Relaxed point defects in Mg2GeSe4 (Pnma)

Each is one defect in a periodic cell, named by the atoms that it adds and removes. Nearby atoms may have rearranged, and its site needn't be the most stable one. Unless it was free, the lattice is the bulk crystal's, which may come from another functional.

Li in place of one Mg atom (Ge8LiMg15Se32, charge -1), relaxed in r2SCAN:
56
Lattice="0 7.8565 -6.341 0 7.8565 6.341 13.5017 0 0" pbc="T T T"
Se 2.315 7.733 -4.765
Se 12.53 5.898 -4.743
Se 9.024 7.733 -4.725
Se 5.511 9.822 -4.58
Ge 1.175 5.924 -3.76
Mg 10.423 5.87 -3.155
Mg 6.753 7.853 -3.179
Mg 3.106 9.788 -3.201
Ge 12.297 9.839 -2.62
Se 8.005 5.892 -1.773
Se 7.721 1.965 -1.568
Se 4.487 3.822 -1.616
Se 11.231 3.802 -1.557
Se 4.49 7.97 -1.613
Se 11.228 7.982 -1.561
Se 0.954 9.841 -1.597
Se 7.72 9.819 -1.572
Se 4.48 11.665 -1.616
Se 11.219 11.683 -1.555
Se 1.235 5.895 -1.41
Se 1.23 13.785 -1.414
Ge 5.558 1.966 -0.58
Ge 5.558 9.822 -0.571
Li 0.003 0.009 0.001
Mg 9.927 1.946 0.013
Mg 0.006 3.893 -0.009
Mg 3.596 5.893 -0.025
Mg 0.002 7.859 -0.004
Mg 9.906 9.819 0.019
Mg 13.495 11.828 0
Mg 3.576 13.759 -0.023
Ge 7.944 5.89 0.566
Ge 7.945 13.747 0.572
Se 12.272 1.936 1.408
Se 12.269 9.823 1.402
Se 2.283 4.033 1.548
Se 9.025 4.047 1.608
Se 5.782 5.895 1.565
Se 12.548 5.878 1.588
Se 2.275 7.733 1.556
Se 9.013 7.744 1.605
Se 2.269 11.914 1.552
Se 9.015 11.891 1.61
Se 5.781 13.749 1.56
Se 5.497 9.822 1.768
Ge 1.204 5.875 2.614
Mg 3.08 9.842 3.15
Mg 6.752 3.929 3.166
Mg 10.396 5.92 3.191
Mg 6.749 7.86 3.172
Mg 6.751 11.786 3.167
Ge 12.326 9.793 3.753
Se 7.99 5.891 4.573
Se 4.478 7.98 4.718
Se 0.971 9.821 4.735
Se 11.189 7.98 4.754

Li in place of one Mg atom (Ge8LiMg15Se32, charge +1), relaxed in r2SCAN:
56
Lattice="0 7.8565 -6.341 0 7.8565 6.341 13.5017 0 0" pbc="T T T"
Li 0.196 8.147 -5.936
Se 5.887 5.904 -4.671
Se 12.551 5.936 -4.717
Se 2.394 7.74 -4.746
Se 9.093 7.72 -4.721
Se 5.49 9.842 -4.547
Ge 1.219 5.925 -3.791
Mg 3.128 9.82 -3.166
Mg 6.811 3.928 -3.098
Mg 10.434 5.832 -3.147
Mg 6.799 7.899 -3.131
Mg 6.682 11.848 -3.114
Ge 12.257 9.83 -2.635
Se 8.06 5.905 -1.72
Se 0.925 9.971 -1.651
Se 1.141 2.002 -1.593
Se 11.171 3.398 -1.627
Se 4.508 3.835 -1.596
Se 4.48 8.005 -1.59
Se 11.226 7.959 -1.593
Se 4.451 11.732 -1.575
Se 7.707 1.944 -1.508
Se 1.253 5.872 -1.458
Se 7.684 9.868 -1.538
Se 11.124 11.606 -1.537
Ge 5.52 1.955 -0.543
Ge 5.53 9.852 -0.538
Mg 0.04 7.898 -0.173
Mg 13.487 3.878 -0.097
Mg 3.602 5.92 -0.027
Mg 9.841 9.756 0.043
Mg 13.346 11.783 0.082
Mg 9.736 2.046 0.23
Mg 3.828 13.819 0.156
Ge 7.904 5.935 0.605
Ge 8.006 13.728 0.593
Se 12.4 5.871 1.294
Se 12.174 2.023 1.383
Se 12.287 9.716 1.384
Se 2.246 11.965 1.397
Se 2.217 7.785 1.487
Se 2.228 4.091 1.575
Se 5.746 5.941 1.593
Se 9.059 11.875 1.649
Se 8.908 4.046 1.653
Se 9.028 7.739 1.683
Se 5.527 9.851 1.798
Ge 1 5.947 2.348
Mg 10.377 5.7 3.077
Mg 3.165 9.909 3.069
Mg 6.733 7.858 3.217
Ge 12.583 9.658 3.691
Se 8.042 5.925 4.602
Se 11.925 7.398 4.597
Se 0.491 6.227 4.708
Se 4.458 7.95 4.738

Li in place of one Mg atom (Ge8LiMg15Se32, charge +2, atomic moments summing to 0.6 μB), relaxed in r2SCAN:
56
Lattice="0 7.8565 -6.341 0 7.8565 6.341 13.5017 0 0" pbc="T T T"
Li 0.276 8.183 -5.956
Se 5.891 5.899 -4.669
Se 12.559 5.974 -4.693
Se 2.431 7.741 -4.733
Se 9.098 7.713 -4.719
Se 5.492 9.83 -4.547
Ge 1.239 5.937 -3.778
Mg 6.808 3.925 -3.099
Mg 10.429 5.84 -3.121
Mg 6.809 7.898 -3.138
Mg 3.134 9.824 -3.145
Mg 6.68 11.844 -3.119
Ge 12.253 9.84 -2.623
Se 8.055 5.906 -1.72
Se 1.151 2.029 -1.607
Se 11.186 3.411 -1.592
Se 4.494 3.828 -1.595
Se 4.498 8.004 -1.586
Se 11.218 7.975 -1.57
Se 0.919 9.986 -1.648
Se 4.451 11.729 -1.571
Se 7.692 1.934 -1.51
Se 7.693 9.878 -1.538
Se 11.122 11.625 -1.539
Se 1.265 5.883 -1.448
Ge 5.506 1.947 -0.541
Ge 5.537 9.856 -0.535
Mg 0.043 7.914 -0.157
Mg 13.5 3.879 -0.068
Mg 3.615 5.916 -0.023
Mg 9.833 9.761 0.068
Mg 13.343 11.81 0.077
Mg 3.837 13.801 0.15
Mg 9.7 2.042 0.225
Ge 7.902 5.932 0.603
Ge 8.009 13.721 0.599
Se 12.405 5.867 1.303
Se 12.16 1.987 1.384
Se 12.284 9.739 1.388
Se 2.228 11.966 1.395
Se 2.224 7.788 1.486
Se 2.215 4.089 1.593
Se 5.746 5.929 1.596
Se 8.91 4.048 1.66
Se 9.021 7.735 1.689
Se 9.073 11.875 1.663
Se 5.533 9.856 1.797
Ge 1.002 5.96 2.366
Mg 3.174 9.894 3.049
Mg 10.37 5.725 3.074
Mg 6.723 7.854 3.207
Ge 12.579 9.674 3.691
Se 8.046 5.919 4.608
Se 11.935 7.419 4.596
Se 0.498 6.251 4.731
Se 4.449 7.942 4.735
